Relaxed structures: F-43m AlSb(110) on Fm-3m SrSe(100)

3 cells of AlSb(110) on 4 of SrSe(100), with [001] along [001]; the film is strained by +1.4% and −4.4% in the plane and +0.5% along its normal. The learned potential PET-MAD placed the film on the substrate, for up to three pairs of terminations. DFT then relaxed up to 6 Å on each side of the interface, with the rest of the substrate held and the rest of the film rigid, and the same atoms of each slab alone.

The interface (33 Al, 33 Sb, 24 Se and 24 Sr atoms), relaxed in r2SCAN+rVV10:
114
Lattice="4.4203 4.4203 0 -8.8405 8.8405 0 0 0 56" pbc="T T F"
Se 0.001 0.004 7.475
Se -4.419 4.424 7.475
Se 0.001 4.425 7.475
Se -4.419 8.845 7.475
Sr -2.209 2.214 7.556
Sr 2.212 2.214 7.556
Sr -6.629 6.634 7.556
Sr -2.209 6.634 7.556
Sr 0.005 0.005 10.594
Se -2.21 2.214 10.619
Se 2.211 2.214 10.619
Sr -4.415 4.425 10.594
Sr 0.005 4.425 10.594
Se -6.63 6.634 10.619
Se -2.21 6.634 10.619
Sr -4.415 8.845 10.594
Se 0 0 13.73
Sr -2.21 2.21 13.73
Sr 2.21 2.21 13.73
Se -4.42 4.42 13.73
Se 0 4.42 13.73
Sr -6.63 6.63 13.73
Sr -2.21 6.63 13.73
Se -4.42 8.841 13.73
Sr 0 0 16.855
Se -2.21 2.21 16.855
Se 2.21 2.21 16.855
Sr -4.42 4.42 16.855
Sr 0 4.42 16.855
Se -6.63 6.63 16.855
Se -2.21 6.63 16.855
Sr -4.42 8.841 16.855
Sr 2.193 2.194 19.934
Se -0.003 8.839 19.923
Sr -2.203 2.22 19.955
Se 0.042 4.4 19.991
Sr -6.622 6.639 19.956
Sr -2.21 6.631 19.971
Se -4.441 8.884 19.992
Se 4.401 4.402 20.081
Se -2.177 2.265 22.947
Se -6.577 6.666 22.949
Sr -4.409 4.433 23.023
Sr -0.027 4.499 23.093
Se -2.222 6.62 23.057
Sr -4.343 8.815 23.094
Sr 4.351 4.353 23.293
Se 2.078 2.082 23.777
Sb 2.132 5.048 26.219
Sb -3.807 10.988 26.22
Al 2.414 2.427 26.262
Sb -0.784 8.072 26.308
Al -0.245 5.635 27.025
Al -3.22 8.611 27.027
Sb 1.249 1.266 28.427
Al -1.371 1.534 28.54
Al -7.323 7.486 28.541
Al -4.265 4.592 28.603
Sb -1.672 4.172 28.656
Sb -4.686 7.185 28.657
Al 2.289 2.308 30.702
Sb 2.017 4.939 30.779
Al -0.587 5.303 30.814
Sb -0.942 7.918 30.778
Al -3.557 8.273 30.814
Sb -3.921 10.877 30.78
Sb 1.258 1.277 32.967
Al -1.355 1.611 32.967
Sb -1.689 4.223 32.967
Al -4.301 4.558 32.967
Sb -4.636 7.17 32.967
Al -7.248 7.504 32.967
Al 2.329 2.347 35.157
Sb 1.995 4.96 35.158
Al -0.618 5.294 35.157
Sb -0.952 7.907 35.158
Al -3.565 8.241 35.157
Sb -3.899 10.854 35.158
Sb 1.258 1.277 37.348
Al -1.355 1.611 37.348
Sb -1.689 4.223 37.348
Al -4.301 4.558 37.348
Sb -4.636 7.17 37.348
Al -7.248 7.504 37.348
Al 2.329 2.347 39.538
Sb 1.995 4.96 39.538
Al -0.618 5.294 39.538
Sb -0.952 7.907 39.538
Al -3.565 8.241 39.538
Sb -3.899 10.854 39.538
Sb 1.258 1.277 41.729
Al -1.355 1.611 41.729
Sb -1.689 4.223 41.729
Al -4.301 4.558 41.729
Sb -4.636 7.17 41.729
Al -7.248 7.504 41.729
Al 2.348 2.357 43.89
Sb 2.021 4.976 43.943
Al -0.599 5.304 43.89
Sb -0.926 7.923 43.943
Al -3.546 8.25 43.89
Sb -3.872 10.87 43.943
Sb 1.26 1.26 46.057
Sb -1.686 4.207 46.057
Sb -4.633 7.154 46.057
Al -1.363 1.585 46.208
Al -4.31 4.531 46.208
Al -7.257 7.478 46.208
Al 2.699 2.706 47.709
Al -0.248 5.653 47.709
Al -3.195 8.6 47.709
Sb 2.154 5.106 48.557
Sb -0.793 8.053 48.557
Sb -3.74 11 48.557

The strained slab of F-43m AlSb(110) alone (33 Al and 33 Sb atoms), relaxed in r2SCAN+rVV10:
66
Lattice="4.4203 4.4203 0 -8.8405 8.8405 0 0 0 35.84" pbc="T T F"
Sb 2.137 5.114 6.703
Sb -0.81 8.061 6.704
Sb -3.756 11.008 6.703
Al 2.677 2.706 7.54
Al -0.27 5.653 7.54
Al -3.217 8.6 7.54
Al -1.382 1.595 9.061
Al -4.329 4.542 9.061
Al -7.275 7.488 9.061
Sb 1.237 1.267 9.203
Sb -1.709 4.213 9.203
Sb -4.656 7.16 9.203
Sb 2.006 4.984 11.323
Sb -0.941 7.931 11.323
Sb -3.888 10.878 11.323
Al 2.334 2.365 11.377
Al -0.613 5.312 11.377
Al -3.56 8.259 11.377
Sb 1.248 1.284 13.54
Al -1.365 1.618 13.54
Sb -1.699 4.231 13.54
Al -4.312 4.565 13.54
Sb -4.646 7.178 13.54
Al -7.259 7.512 13.54
Al 2.318 2.355 15.73
Sb 1.984 4.968 15.73
Al -0.628 5.302 15.73
Sb -0.963 7.915 15.73
Al -3.575 8.249 15.73
Sb -3.909 10.861 15.73
Sb 1.248 1.284 17.92
Al -1.365 1.618 17.92
Sb -1.699 4.231 17.92
Al -4.312 4.565 17.92
Sb -4.646 7.178 17.92
Al -7.259 7.512 17.92
Al 2.318 2.355 20.111
Sb 1.984 4.968 20.111
Al -0.628 5.302 20.111
Sb -0.963 7.915 20.111
Al -3.575 8.249 20.111
Sb -3.909 10.861 20.111
Sb 1.248 1.284 22.301
Al -1.365 1.618 22.301
Sb -1.699 4.231 22.301
Al -4.312 4.565 22.301
Sb -4.646 7.178 22.301
Al -7.259 7.512 22.301
Al 2.337 2.364 24.462
Sb 2.011 4.984 24.515
Al -0.61 5.311 24.462
Sb -0.936 7.931 24.515
Al -3.557 8.258 24.462
Sb -3.883 10.877 24.515
Sb 1.25 1.268 26.63
Sb -1.697 4.215 26.63
Sb -4.643 7.161 26.63
Al -1.374 1.592 26.78
Al -4.321 4.539 26.78
Al -7.268 7.486 26.78
Al 2.689 2.713 28.281
Al -0.258 5.66 28.281
Al -3.205 8.607 28.281
Sb 2.144 5.113 29.13
Sb -0.803 8.06 29.13
Sb -3.75 11.007 29.13
